Relaxed structures from a DFT study of an O vacancy near the interface of Al2O3 on As-terminated In0.5Ga0.5As(001)

They can include metastable forms and reference structures, such as a clean host or a free molecule. Learned potentials proposed many of the starting structures, and made any amorphous part.

A reaction's end (Al58As56Ga24H5In24O80, charge +1), relaxed in r2SCAN:
247
Lattice="11.849 0 0 0 11.7451 0 -0.5169 -0.4714 31.2563" pbc="T T T"
As 0.944 0.726 0.203
As 4.125 4.67 0.184
As 8.116 7.716 0.246
As 7.947 2.06 0.264
As 10.632 4.777 0.384
H 5.236 5.685 0.413
As 0.654 6.449 0.507
As 3.468 9.321 0.613
As 9.596 9.672 0.65
In 11.788 2.711 1.573
In 5.778 8.684 1.567
Ga 2.638 11.426 1.6
In 5.7 2.896 1.701
Ga 8.99 5.892 1.844
Ga 8.514 11.712 1.766
Ga 2.612 5.656 1.907
In 11.674 8.56 1.901
As 4.087 1.252 3.024
As 10.075 1.341 3.127
As 7.371 4.375 3.118
As 4.168 7.142 3.184
As 7.243 10.125 3.223
As 1.401 4.065 3.309
As 1.383 10.088 3.304
As 10.114 7.225 3.517
Ga 8.67 2.782 4.588
Ga 2.826 2.666 4.69
In 5.693 5.665 4.703
Ga 2.788 8.586 4.682
In 5.636 11.608 4.655
In 11.57 11.56 4.684
In 11.697 5.589 4.79
Ga 8.633 8.689 4.781
As 1.402 1.232 6.146
As 7.304 1.305 6.092
As 4.149 4.144 6.179
As 10.002 4.172 6.176
As 1.434 7.129 6.179
As 7.265 7.166 6.181
As 4.106 10.091 6.158
As 10.02 10.118 6.219
In 11.648 2.711 7.614
Ga 2.767 5.636 7.614
Ga 8.647 5.685 7.622
In 11.642 8.59 7.635
Ga 2.736 11.516 7.642
Ga 8.643 11.594 7.615
In 5.739 2.703 7.664
In 5.691 8.635 7.662
As 4.119 1.229 9.121
As 10.033 1.264 9.087
As 1.382 4.198 9.088
As 7.303 4.218 9.122
As 4.102 7.106 9.088
As 10.018 7.134 9.109
As 1.383 10.055 9.126
As 7.305 10.116 9.105
Ga 2.744 2.723 10.543
Ga 8.692 2.741 10.543
In 11.595 5.626 10.567
In 5.663 5.655 10.593
Ga 2.738 8.538 10.564
Ga 8.659 8.638 10.568
In 5.717 11.529 10.63
In 11.619 11.539 10.566
As 1.354 1.302 12.016
As 7.338 1.317 12.046
As 1.34 7.083 12.036
As 7.264 7.153 12.019
As 4.139 9.967 12.029
As 10.044 4.128 12.077
As 4.085 4.154 12.08
As 10.041 10.09 12.064
Ga 2.744 11.502 13.336
Ga 8.614 5.639 13.406
Ga 8.725 -0.108 13.513
Ga 2.64 5.575 13.513
In -0.218 8.582 13.513
In -0.197 2.704 13.626
In 5.752 2.745 13.565
In 5.71 8.547 13.622
As 4.108 1.149 14.823
As 9.934 7.068 14.868
As 1.379 10.165 14.862
As 7.376 10.171 14.93
As 3.971 7.01 14.983
As 7.283 4.324 15.056
As 10.094 1.259 15.176
As 1.348 4.16 15.191
Ga 8.755 8.676 16.335
Ga 2.796 8.757 16.305
Ga 2.716 2.393 16.428
In 5.578 11.421 16.404
Ga 8.673 2.866 16.48
In 11.451 5.709 16.495
In 5.487 5.572 16.588
In -0.151 11.422 16.665
As 0.688 7.884 17.547
As 6.544 7.829 17.566
H 8.396 0.247 17.734
As 2.062 0.492 17.838
As 7.288 1.281 17.76
As 4.514 3.365 17.825
As 4.601 9.487 17.909
As 10.572 9.365 17.983
As 9.826 4.531 18.257
H 1.013 7.585 18.998
Al 2.909 4.01 19.379
O 9.635 -0.154 19.731
O 1.329 4.74 19.7
Al -0.26 3.853 19.845
Al 6.919 8.045 19.932
O -0.022 2.071 19.984
Al 8.279 5.694 19.953
Al 1.532 1.13 20.088
Al 7.493 1.787 20.149
O 6.955 9.779 20.118
O 4.555 0.448 20.257
O 3.782 5.271 20.39
Al 10.407 1.137 20.511
O 9.13 2.409 20.533
Al 5.525 5.765 20.481
O 8.603 7.477 20.508
Al 8.369 10.775 20.52
Al 4.5 2.099 20.56
O 2.69 2.572 20.631
Al 5.661 10.958 20.646
O 6.151 2.859 20.656
O 7.17 0.259 21.013
Al 2.123 5.929 20.971
O 5.498 7.522 20.987
O 1.131 -0.025 21.314
O 2.666 7.59 21.383
O 11.06 4.028 21.568
O 8.548 4.996 21.626
O 0.409 6.477 21.572
Al 9.883 8.299 21.62
O -0.277 8.966 21.831
Al 4.197 8.352 21.949
O 9.144 9.916 21.862
Al 9.308 3.4 22.025
O 4.788 10.082 21.987
O 10.49 0.797 22.282
O 5.981 5.151 22.324
O 4.408 2.69 22.392
Al 6.152 3.277 22.413
O 2.008 4.808 22.412
Al 1.116 7.919 22.38
Al 0.68 10.467 22.38
Al 2.701 3.211 22.62
Al 0.207 5.069 22.598
O 7.795 2.608 22.666
H 5.257 5.411 22.923
Al 8.086 6.051 22.964
O 9.463 7.221 23.01
O 1.956 9.452 23.039
Al 9.765 10.91 23.206
Al 11.412 1.885 23.347
O 1.228 2.495 23.272
Al 4.82 11.016 23.567
O 5.903 0.801 23.728
O 10.107 3.056 23.667
O 4.192 7.758 23.66
O 11.438 10.803 23.818
O 8.495 0.074 24.005
Al 7.49 1.514 24.015
O 3.549 0.546 24.085
O 7.177 7.188 24.112
O 1.302 7.309 24.061
O 6.086 3.223 24.261
O -0.371 5.216 24.294
Al 4.632 1.981 24.415
O 8.339 4.932 24.391
O 6.175 10.055 24.362
Al 2.628 8.598 24.543
O 9.117 9.522 24.52
O 3.256 3.35 24.557
Al 8.927 7.813 24.626
Al 5.492 7.292 24.755
O 3.81 10.002 24.832
Al 10.006 4.337 24.908
O -0.003 1.464 25.02
Al 7.753 10.503 24.963
Al 6.731 4.613 25.123
Al 1.559 2.464 25.171
O 5.203 5.549 25.151
Al 0.89 6.077 25.304
Al -0.101 -0.227 25.406
Al 3.043 -0.253 25.65
O 7.902 1.713 25.806
Al 3.669 4.658 25.762
O 2.566 5.958 25.906
O 1.388 10.786 25.919
O 9.613 7.013 25.962
Al 5.355 9.903 25.992
O 2.488 1.365 26.238
O 4.967 2.001 26.233
O 1.024 3.783 26.192
O 5.394 8.137 26.3
O 2.283 8.483 26.299
O 9.881 3.491 26.447
O 10.336 0.077 26.477
Al 9.54 1.702 26.608
O 7.146 10.302 26.593
Al 6.563 2.332 26.801
O 6.811 4.103 26.764
O 0.359 6.735 26.868
O 4.436 11.161 26.863
Al 10.659 7.569 27.238
O 11.184 9.279 27.252
Al 1.178 9.596 27.325
O 3.567 3.901 27.408
Al 3.523 2.078 27.513
Al 2.196 7.024 27.454
Al 1.136 3.706 27.943
Al 5.251 7.654 28.041
Al 10.655 10.851 27.989
O 3.879 6.562 28.231
Al 9.726 3.733 28.326
Al 7.72 10.05 28.265
O 0.5 11.17 28.346
O 9.4 1.962 28.374
Al 6.784 4.871 28.36
O 6.626 6.606 28.397
O 8.425 8.494 28.372
O 6.922 2.057 28.462
O 1.879 2.173 28.576
O 1.809 8.478 28.637
Al 4.773 11.257 28.636
O -0.455 4.135 28.661
O 8.497 4.946 28.743
O 1.725 5.328 28.676
O 9.079 11.144 28.723
O 10.393 6.783 28.823
O 4.734 9.196 28.755
O 4.477 1.378 28.875
Al 3.652 4.922 28.958
O 6.568 11.205 29.002
Al 8.477 6.887 29.088
Al 8.022 0.829 29.233
O 5.445 4.133 29.221
O 3.004 11.07 29.177
Al 1.58 0.495 29.338
Al -0.041 5.752 29.358
Al 3.091 9.303 29.576
Al 5.672 2.387 29.731
H 9.517 9.419 30.483

A reaction's end (Al58As56Ga24H5In24O80, charge +1), relaxed in r2SCAN:
247
Lattice="11.849 0 0 0 11.7451 0 -0.5169 -0.4714 31.2563" pbc="T T T"
As 0.908 0.698 0.197
As 7.968 2.07 0.244
As 4.135 4.684 0.203
As 8.116 7.734 0.242
As 10.633 4.788 0.401
H 5.245 5.7 0.423
As 0.656 6.462 0.531
As 3.448 9.304 0.611
As 9.603 9.684 0.641
In 11.791 2.707 1.564
In 5.767 8.697 1.563
Ga 2.625 11.419 1.589
In 5.709 2.893 1.69
Ga 8.521 -0.019 1.754
Ga 8.988 5.899 1.849
Ga 2.618 5.667 1.917
In 11.672 8.573 1.91
As 4.086 1.251 3.004
As 10.08 1.347 3.124
As 7.374 4.376 3.111
As 4.175 7.15 3.189
As 7.249 10.135 3.207
As 1.407 4.062 3.3
As 1.387 10.094 3.309
As 10.111 7.235 3.517
Ga 8.676 2.789 4.583
In 5.639 11.616 4.64
Ga 2.834 2.667 4.679
In 5.7 5.669 4.699
Ga 2.795 8.593 4.683
In 11.576 11.57 4.683
In 11.704 5.592 4.776
Ga 8.633 8.7 4.776
As 1.413 1.239 6.139
As 7.309 1.309 6.08
As 4.118 10.099 6.15
As 4.157 4.145 6.167
As 10.011 4.178 6.166
As 1.44 7.131 6.169
As 7.272 7.172 6.173
As 10.025 10.124 6.211
In 11.661 2.721 7.603
Ga 2.777 5.64 7.602
Ga 8.659 5.692 7.612
In 11.652 8.596 7.623
Ga 2.749 11.525 7.634
Ga 8.652 11.602 7.604
In 5.75 2.71 7.652
In 5.701 8.643 7.654
As 4.133 1.237 9.11
As 10.046 1.272 9.071
As 1.397 4.204 9.077
As 7.316 4.223 9.107
As 4.114 7.11 9.073
As 10.031 7.139 9.096
As 1.396 10.06 9.11
As 7.319 10.123 9.093
Ga 2.763 2.732 10.533
Ga 8.708 2.748 10.527
Ga 2.753 8.545 10.547
In 11.637 11.55 10.547
In 11.611 5.635 10.553
In 5.678 5.661 10.577
Ga 8.675 8.644 10.555
In 5.736 11.54 10.617
As 1.373 1.309 12
As 7.358 1.326 12.033
As 1.359 7.09 12.018
As 7.282 7.156 12.001
As 4.157 9.976 12.007
As 10.06 10.102 12.042
As 10.063 4.133 12.057
As 4.108 4.161 12.068
Ga 2.771 11.514 13.318
Ga 8.634 5.641 13.387
Ga 8.748 -0.101 13.496
Ga 2.661 5.584 13.497
In -0.195 8.598 13.488
In -0.176 2.714 13.608
In 5.778 2.756 13.556
In 5.73 8.556 13.596
As 4.133 1.156 14.807
As 9.952 7.087 14.831
As 1.41 10.171 14.84
As 7.399 10.173 14.905
As 7.312 4.335 15.047
As 3.992 7.029 14.959
As 10.124 1.259 15.158
As 1.378 4.161 15.166
Ga 8.779 8.685 16.314
Ga 2.822 8.77 16.295
Ga 2.758 2.404 16.429
In 11.491 5.737 16.433
In 5.606 11.421 16.377
Ga 8.706 2.864 16.46
In 5.492 5.582 16.563
In -0.103 11.431 16.644
As 6.575 7.828 17.544
As 0.709 7.903 17.522
As 7.307 1.276 17.738
H 8.425 0.244 17.775
As 2.114 0.48 17.83
As 4.546 3.403 17.792
As 4.633 9.498 17.902
As 10.593 9.38 17.953
As 9.89 4.563 18.206
H 1.02 7.581 18.97
Al 3.01 4.037 19.419
O 1.432 4.803 19.717
O 0.016 2.177 19.825
Al -0.177 3.952 19.818
Al 8.241 5.678 19.774
O 9.75 -0.209 19.883
Al 6.928 8.045 19.908
Al 1.527 1.191 20.046
Al 7.458 1.805 20.115
O 6.991 9.777 20.126
O 4.551 0.433 20.323
Al 10.464 1.236 20.407
O 9.087 2.446 20.389
O 8.626 7.428 20.418
O 3.881 5.258 20.483
O 2.728 2.583 20.622
Al 8.397 10.782 20.579
Al 5.682 10.945 20.648
Al 4.494 2.067 20.695
O 6.128 2.847 20.699
Al 5.628 5.713 20.685
O 7.183 0.268 20.997
Al 2.203 5.959 21
O 5.572 7.508 21.033
O 0.925 0.06 21.242
O 2.689 7.644 21.37
H 9.764 5.164 21.543
O 11.132 4.097 21.558
O 8.799 4.96 21.567
O 0.445 6.494 21.579
Al 9.82 8.207 21.588
O 11.486 8.947 21.827
O 9.054 9.802 21.92
Al 4.247 8.336 21.956
O 4.811 10.069 21.997
Al 9.447 3.045 22.08
O 10.477 1.423 22.174
O 6.317 5.141 22.322
Al 1.11 7.975 22.337
Al 0.557 10.508 22.294
O 4.431 2.72 22.462
Al 6.217 3.335 22.455
O 2.082 4.893 22.47
Al 0.283 5.098 22.642
O 7.838 2.533 22.683
Al 2.772 3.319 22.762
Al 7.873 5.942 22.901
O 9.306 7.143 22.967
O 1.858 9.55 22.992
O 1.266 2.626 23.338
Al 11.453 2.088 23.433
Al 9.615 10.496 23.419
Al 4.801 11.016 23.573
O 5.907 0.765 23.739
O 4.125 7.791 23.669
O 11.287 10.91 23.71
O 10.145 3.235 23.791
O 8.465 -0.085 24.024
Al 7.513 1.419 24.01
O 1.28 7.41 24.037
O 3.543 0.574 24.096
O 7.074 7.148 24.17
O 6.114 3.19 24.289
O -0.325 5.306 24.317
Al 4.664 1.98 24.434
O 8.279 4.968 24.395
O 6.111 10.024 24.402
Al 2.574 8.671 24.512
O 3.275 3.356 24.626
Al 8.799 7.594 24.645
O 9.015 9.334 24.665
Al 5.383 7.226 24.761
O 3.755 10.029 24.817
O 0.033 1.482 25.022
Al 9.973 4.546 25.001
Al 6.678 4.626 25.123
Al 7.663 10.415 25.051
Al 1.587 2.472 25.233
Al -0.139 -0.199 25.338
O 5.142 5.52 25.252
Al 0.878 6.22 25.293
Al 3.009 -0.243 25.648
O 7.928 1.675 25.783
Al 3.631 4.666 25.828
O 1.33 10.772 25.84
O 2.514 5.961 25.92
O 9.652 6.798 25.921
Al 5.264 9.858 26.013
O 2.483 1.343 26.285
O 4.973 1.976 26.253
O 1.017 3.729 26.272
O 5.297 8.101 26.302
O 2.253 8.49 26.281
O 10.323 0.092 26.435
O 9.852 3.556 26.486
Al 9.556 1.75 26.59
O 7.06 10.229 26.656
Al 6.585 2.326 26.769
O 6.828 4.093 26.763
O 0.335 6.778 26.88
O 4.381 11.133 26.88
Al 10.596 7.543 27.248
O 11.133 9.263 27.205
Al 1.136 9.583 27.289
Al 3.531 2.058 27.548
O 3.555 3.883 27.454
Al 2.166 7.028 27.47
Al 10.64 10.849 27.939
Al 1.118 3.672 28.003
Al 5.211 7.631 28.043
O 3.841 6.545 28.251
O 8.484 8.437 28.296
Al 7.711 9.991 28.296
O 0.491 11.147 28.308
O 9.41 1.948 28.365
O 6.928 2.009 28.427
Al 9.711 3.732 28.35
Al 6.767 4.868 28.353
O 6.603 6.606 28.399
O 1.883 2.146 28.625
O 1.78 8.486 28.622
O -0.47 4.105 28.721
O 1.698 5.316 28.706
O 9.068 11.111 28.688
Al 4.766 11.231 28.653
O 8.472 4.938 28.776
O 10.385 6.746 28.835
O 4.71 9.177 28.759
O 4.489 1.35 28.897
Al 3.63 4.909 28.991
O 6.566 11.155 29.04
Al 8.473 6.859 29.111
Al 8.027 0.8 29.213
O 5.452 4.109 29.229
O 2.993 11.06 29.201
Al 1.561 0.466 29.341
Al -0.053 5.729 29.393
Al 3.061 9.294 29.574
Al 5.702 2.364 29.713
H 9.541 9.419 30.475

A reaction's end (Al58As56Ga24H5In24O80, charge +1), relaxed in r2SCAN:
247
Lattice="11.849 0 0 0 11.7451 0 -0.5169 -0.4714 31.2563" pbc="T T T"
As 0.934 0.72 0.21
As 4.129 4.685 0.192
As 7.946 2.063 0.253
As 8.117 7.726 0.252
As 10.633 4.791 0.394
H 5.237 5.703 0.412
As 0.654 6.463 0.507
As 3.464 9.324 0.616
As 9.599 9.682 0.649
In 11.793 2.72 1.568
In 5.779 8.693 1.561
Ga 2.639 11.432 1.599
In 5.708 2.906 1.693
Ga 8.514 -0.022 1.758
Ga 2.614 5.672 1.906
Ga 8.995 5.904 1.851
In 11.68 8.573 1.897
As 4.094 1.262 3.017
As 10.079 1.35 3.121
As 7.377 4.382 3.117
As 4.174 7.153 3.184
As 7.246 10.135 3.218
As 1.408 4.073 3.305
As 1.389 10.096 3.307
As 10.121 7.241 3.518
Ga 8.678 2.792 4.583
In 5.643 11.621 4.648
Ga 2.836 2.677 4.683
In 5.701 5.676 4.697
Ga 2.796 8.595 4.68
In 11.577 11.573 4.677
In 11.706 5.6 4.782
Ga 8.639 8.704 4.776
As 1.413 1.243 6.14
As 7.314 1.315 6.088
As 4.159 4.154 6.174
As 10.012 4.182 6.17
As 1.444 7.137 6.176
As 7.276 7.176 6.175
As 4.117 10.102 6.153
As 10.03 10.13 6.214
In 11.661 2.723 7.604
Ga 2.78 5.646 7.607
Ga 8.659 5.695 7.612
In 11.654 8.602 7.627
Ga 2.747 11.528 7.634
Ga 8.656 11.605 7.608
In 5.751 2.716 7.656
In 5.703 8.646 7.654
As 4.131 1.24 9.113
As 10.049 1.274 9.08
As 1.396 4.208 9.08
As 7.317 4.228 9.116
As 4.116 7.117 9.081
As 10.03 7.144 9.098
As 1.396 10.065 9.119
As 7.319 10.126 9.097
Ga 2.758 2.734 10.533
Ga 8.707 2.75 10.532
In 11.61 5.639 10.553
In 5.681 5.67 10.583
Ga 2.754 8.552 10.554
Ga 8.674 8.647 10.555
In 5.733 11.542 10.617
In 11.636 11.551 10.557
As 1.372 1.312 12.01
As 7.357 1.323 12.038
As 1.354 7.095 12.024
As 7.283 7.166 12.013
As 4.157 9.982 12.018
As 10.061 4.139 12.063
As 4.103 4.165 12.065
As 10.058 10.097 12.052
Ga 2.767 11.516 13.329
Ga 8.64 5.651 13.39
Ga 8.739 -0.111 13.499
In 5.766 2.752 13.547
Ga 2.657 5.586 13.493
In -0.2 8.594 13.504
In -0.183 2.718 13.612
In 5.733 8.57 13.609
As 4.132 1.159 14.819
As 9.954 7.077 14.862
As 1.398 10.179 14.851
As 7.396 10.183 14.938
As 7.288 4.35 15.036
As 3.984 7.036 14.955
As 10.115 1.253 15.159
As 1.375 4.164 15.168
Ga 8.784 8.687 16.334
Ga 2.818 8.775 16.292
Ga 2.752 2.415 16.426
Ga 8.63 2.821 16.404
In 5.596 11.437 16.413
In 11.512 5.738 16.463
In 5.465 5.584 16.561
In -0.118 11.434 16.664
As 0.721 7.905 17.538
As 6.563 7.813 17.554
H 8.394 0.284 17.781
As 2.096 0.504 17.829
As 7.282 1.315 17.795
As 4.531 3.413 17.804
As 4.617 9.488 17.906
As 10.601 9.377 17.979
As 9.927 4.518 18.233
H 1.045 7.586 18.984
Al 2.961 4.002 19.412
O 9.671 -0.147 19.721
O 1.384 4.748 19.723
H 6.83 5.588 19.807
Al -0.192 3.845 19.863
Al 6.914 8.102 19.895
O 0.013 2.066 19.962
Al 8.662 5.741 19.95
Al 1.568 1.128 20.088
O 6.964 9.822 20.106
Al 7.491 1.851 20.199
O 4.565 0.471 20.299
O 8.597 7.496 20.439
Al 10.437 1.146 20.507
O 9.158 2.422 20.525
O 3.814 5.231 20.5
Al 8.385 10.817 20.506
O 2.722 2.567 20.627
Al 4.509 2.105 20.676
O 6.132 2.918 20.684
Al 5.68 10.989 20.673
Al 5.459 5.759 20.851
O 7.187 0.294 21.015
Al 2.131 5.917 21.01
O 5.551 7.532 21.007
O 1.125 -0.034 21.294
O 2.679 7.586 21.375
O 11.127 3.983 21.585
O 8.7 5.026 21.576
O 0.409 6.469 21.576
Al 9.841 8.311 21.65
O -0.307 8.956 21.832
O 9.126 9.935 21.848
Al 9.344 3.402 22.028
Al 4.195 8.372 21.968
O 4.798 10.091 21.99
O 10.501 0.815 22.281
O 4.42 2.75 22.442
O 6.241 5.207 22.364
Al 1.106 7.93 22.363
Al 0.656 10.472 22.368
Al 6.181 3.393 22.457
O 2.005 4.831 22.466
O 7.805 2.63 22.645
Al 0.207 5.071 22.625
Al 2.719 3.262 22.736
Al 7.922 5.978 22.918
O 9.321 7.213 22.965
O 1.95 9.465 23.005
Al 9.743 10.9 23.216
O 1.238 2.499 23.301
Al 11.416 1.905 23.352
Al 4.813 11.034 23.576
O 5.899 0.812 23.71
O 10.115 3.077 23.678
O 4.153 7.773 23.666
O 11.417 10.785 23.811
O 8.483 0.078 24.001
Al 7.483 1.535 24.002
O 3.548 0.565 24.098
O 1.27 7.353 24.054
O 7.115 7.153 24.179
O 6.11 3.212 24.292
O -0.387 5.242 24.308
Al 4.646 1.991 24.429
O 8.313 4.921 24.374
O 6.158 10.079 24.364
Al 2.606 8.623 24.538
O 9.078 9.495 24.495
O 3.243 3.346 24.597
Al 8.842 7.774 24.607
Al 5.423 7.235 24.762
O 3.79 10.014 24.823
Al 9.973 4.371 24.913
O -0.018 1.443 25.015
Al 7.74 10.503 24.962
Al 6.697 4.651 25.125
Al 1.537 2.437 25.207
O 5.148 5.531 25.249
Al 0.843 6.151 25.302
Al -0.12 -0.245 25.4
Al 3.036 -0.254 25.658
O 7.901 1.708 25.799
Al 3.627 4.66 25.798
O 2.499 5.942 25.914
O 9.599 7.003 25.934
O 1.375 10.774 25.907
Al 5.344 9.89 25.984
O 4.959 2.003 26.247
O 0.993 3.726 26.233
O 2.477 1.344 26.267
O 5.347 8.13 26.294
O 2.265 8.474 26.296
O 9.863 3.504 26.447
O 10.321 0.074 26.472
Al 9.536 1.709 26.596
O 7.139 10.278 26.591
Al 6.566 2.348 26.785
O 6.828 4.113 26.762
O 0.32 6.76 26.88
O 4.431 11.147 26.863
Al 10.602 7.584 27.24
O 11.162 9.286 27.246
Al 1.159 9.588 27.321
O 3.536 3.891 27.434
Al 3.513 2.071 27.531
Al 2.164 7.016 27.463
Al 1.115 3.688 27.971
Al 5.223 7.648 28.031
Al 10.645 10.857 27.986
O 3.853 6.553 28.23
Al 9.706 3.735 28.316
O 8.446 8.481 28.35
Al 7.719 10.035 28.258
O 0.491 11.167 28.344
O 6.914 2.047 28.446
O 9.391 1.959 28.365
Al 6.769 4.878 28.355
O 6.608 6.614 28.403
O 1.871 2.162 28.607
O 1.792 8.478 28.638
Al 4.767 11.244 28.636
O 11.37 4.128 28.682
O 1.697 5.329 28.684
O 9.07 11.136 28.723
O 8.479 4.945 28.757
O 10.371 6.777 28.826
O 4.719 9.187 28.762
O 4.472 1.366 28.886
Al 3.633 4.919 28.969
O 6.564 11.189 28.999
Al 8.464 6.881 29.095
Al 8.013 0.822 29.217
O 5.437 4.127 29.218
O 2.995 11.064 29.179
Al 1.571 0.485 29.344
Al -0.065 5.752 29.356
Al 3.076 9.299 29.575
Al 5.674 2.382 29.717
H 9.515 9.427 30.48

A reaction's end (Al58As56Ga24H5In24O80, charge +1), relaxed in r2SCAN:
247
Lattice="11.849 0 0 0 11.7451 0 -0.5169 -0.4714 31.2563" pbc="T T T"
As 0.928 0.711 0.222
As 4.127 4.683 0.196
As 7.955 2.073 0.254
As 8.115 7.721 0.256
As 10.628 4.782 0.391
H 5.235 5.702 0.422
As 0.646 6.456 0.5
As 3.467 9.322 0.633
As 9.601 9.676 0.646
In 11.789 2.716 1.569
In 5.786 8.689 1.56
Ga 2.639 11.429 1.607
Ga 8.52 -0.025 1.749
In 5.709 2.899 1.686
Ga 8.993 5.894 1.85
Ga 2.607 5.67 1.9
In 11.68 8.564 1.892
As 4.097 1.256 3.013
As 10.078 1.343 3.119
As 7.375 4.373 3.113
As 4.174 7.144 3.178
As 7.253 10.131 3.212
As 1.409 4.068 3.299
As 1.386 10.085 3.305
As 10.122 7.232 3.512
Ga 8.675 2.781 4.576
In 5.646 11.611 4.639
Ga 2.837 2.667 4.672
In 5.697 5.665 4.689
Ga 2.797 8.584 4.672
In 11.574 11.562 4.669
In 11.705 5.59 4.774
Ga 8.641 8.694 4.766
As 1.416 1.229 6.125
As 7.316 1.301 6.081
As 4.121 10.088 6.14
As 4.161 4.139 6.163
As 10.014 4.169 6.159
As 1.446 7.122 6.166
As 7.278 7.163 6.159
As 10.031 10.115 6.204
In 5.752 2.701 7.643
In 11.664 2.707 7.586
Ga 2.781 5.627 7.593
Ga 8.659 5.682 7.596
In 5.707 8.63 7.636
In 11.656 8.586 7.612
Ga 2.751 11.512 7.616
Ga 8.659 11.589 7.595
As 4.135 1.219 9.096
As 10.057 1.254 9.061
As 1.401 4.184 9.065
As 7.321 4.213 9.097
As 4.125 7.095 9.059
As 10.033 7.126 9.082
As 1.402 10.047 9.099
As 7.325 10.104 9.079
Ga 2.762 2.706 10.516
Ga 8.713 2.731 10.503
In 11.608 5.612 10.528
Ga 2.762 8.528 10.523
Ga 8.678 8.626 10.539
In 11.647 11.533 10.538
In 5.681 5.645 10.567
In 5.741 11.521 10.593
As 1.381 1.286 12.001
As 7.364 1.307 12.005
As 4.112 4.127 12.046
As 10.067 4.106 12.037
As 1.368 7.064 11.983
As 7.287 7.139 11.994
As 4.164 9.957 11.987
As 10.064 10.082 12.029
Ga 2.789 11.489 13.308
Ga 8.629 5.603 13.362
In -0.18 8.568 13.447
Ga 8.76 -0.103 13.469
In 5.779 2.719 13.533
Ga 2.647 5.539 13.455
In -0.184 2.687 13.598
In 5.732 8.545 13.578
As 4.142 1.13 14.814
As 9.997 7.019 14.787
As 1.406 10.149 14.814
As 3.995 6.974 14.901
As 7.401 10.182 14.88
As 7.319 4.284 15.023
As 10.103 1.252 15.162
As 1.376 4.13 15.15
Ga 2.759 8.657 16.211
Ga 8.86 8.684 16.175
Ga 2.759 2.392 16.423
In 5.683 11.491 16.408
Ga 8.702 2.861 16.505
In 5.473 5.503 16.506
In 11.459 5.639 16.455
In -0.074 11.465 16.61
As 6.683 7.739 17.349
As 0.699 7.83 17.483
As 4.666 9.396 17.712
H 8.427 0.276 17.811
As 2.112 0.477 17.833
As 7.317 1.308 17.843
As 4.516 3.4 17.804
As 10.618 9.361 17.844
As 9.854 4.501 18.236
H 1.027 7.603 18.944
Al 2.971 4.04 19.429
H 9.69 7.865 19.397
Al 6.105 8.335 19.546
O 9.659 -0.208 19.741
O 1.364 4.749 19.736
Al -0.219 3.829 19.847
Al 8.347 5.815 19.94
O -0.006 2.04 19.959
Al 1.566 1.136 20.087
O 6.878 9.798 20.126
O 9.378 7.416 20.228
O 4.619 0.47 20.298
Al 7.486 1.817 20.274
Al 10.416 1.109 20.508
O 9.157 2.395 20.537
O 3.818 5.258 20.502
Al 8.379 10.716 20.515
O 2.724 2.565 20.593
Al 4.495 2.102 20.687
O 6.119 2.888 20.701
Al 5.538 5.857 20.78
Al 5.717 11.036 20.822
Al 2.117 5.916 21.024
O 5.252 7.643 20.957
O 7.249 0.246 21.101
O 1.2 -0.02 21.326
O 2.592 7.592 21.391
O 11.109 3.976 21.569
O 8.664 5.055 21.565
O 0.362 6.479 21.636
Al 10.01 8.271 21.702
O 9.176 9.864 21.843
O -0.213 9.001 21.869
Al 9.324 3.44 22.001
Al 4.023 8.456 22.052
O 4.755 10.14 22.06
O 10.523 0.777 22.279
O 6.185 5.252 22.388
Al 1.111 7.916 22.417
Al 0.739 10.491 22.408
O 4.391 2.749 22.453
Al 6.149 3.438 22.452
O 1.981 4.838 22.48
O 7.78 2.652 22.629
Al 0.176 5.053 22.629
Al 2.709 3.283 22.772
Al 7.876 5.978 22.912
O 9.264 7.228 22.94
O 2.051 9.457 23.013
Al 9.765 10.884 23.199
Al 11.402 1.901 23.348
O 1.224 2.509 23.312
Al 4.801 11.053 23.639
O 5.891 0.824 23.715
O 10.097 3.075 23.658
O 4.105 7.781 23.722
O 11.447 10.774 23.824
O 8.495 0.078 23.979
Al 7.488 1.535 23.977
O 3.541 0.578 24.142
O 1.232 7.406 24.122
O 7.09 7.156 24.203
O 6.089 3.233 24.289
O -0.402 5.239 24.318
Al 4.642 2.01 24.437
O 8.296 4.929 24.373
O 6.16 10.102 24.397
O 9.083 9.499 24.499
O 3.227 3.357 24.616
Al 8.813 7.779 24.6
Al 2.608 8.631 24.608
Al 5.402 7.243 24.785
Al 9.95 4.365 24.9
O 3.794 10.027 24.88
O -0.032 1.443 25.018
Al 7.755 10.519 24.972
Al 6.678 4.667 25.125
Al 1.522 2.438 25.223
O 5.128 5.543 25.283
Al 0.814 6.155 25.329
Al -0.121 -0.248 25.413
Al 3.036 -0.243 25.703
O 7.896 1.706 25.782
Al 3.608 4.671 25.818
O 2.475 5.951 25.933
O 9.592 7.024 25.926
O 1.375 10.772 25.93
Al 5.36 9.905 26.021
O 0.981 3.729 26.249
O 2.459 1.353 26.298
O 4.949 2.019 26.257
O 5.351 8.144 26.318
O 9.854 3.503 26.438
O 2.271 8.482 26.356
O 10.315 0.072 26.479
Al 9.529 1.709 26.588
O 7.157 10.298 26.608
Al 6.565 2.35 26.775
O 6.829 4.115 26.76
O 0.3 6.765 26.912
O 4.444 11.169 26.896
Al 10.578 7.598 27.247
O 11.156 9.294 27.267
Al 1.151 9.592 27.359
O 3.52 3.898 27.453
Al 2.149 7.013 27.499
Al 3.51 2.079 27.552
Al 1.112 3.694 27.986
Al 5.217 7.652 28.049
Al 10.64 10.866 27.998
Al 9.701 3.738 28.307
O 3.848 6.557 28.25
Al 7.72 10.04 28.277
O 6.908 2.041 28.438
O 9.386 1.962 28.358
Al 6.766 4.88 28.351
O 6.603 6.615 28.414
O 8.44 8.482 28.358
O 0.486 11.177 28.359
O 1.866 2.172 28.634
O 11.361 4.137 28.681
O 1.69 5.341 28.695
O 1.77 8.477 28.681
O 9.071 11.141 28.741
Al 4.766 11.25 28.666
O 8.474 4.944 28.757
O 10.35 6.784 28.833
O 4.712 9.191 28.783
O 4.466 1.372 28.909
Al 3.635 4.923 28.985
O 6.563 11.188 29.022
Al 8.453 6.881 29.102
Al 8.012 0.828 29.219
O 5.438 4.13 29.22
O 2.989 11.066 29.198
Al -0.077 5.766 29.345
Al 1.567 0.493 29.362
Al 3.069 9.3 29.595
Al 5.68 2.387 29.718
H 9.52 9.408 30.476
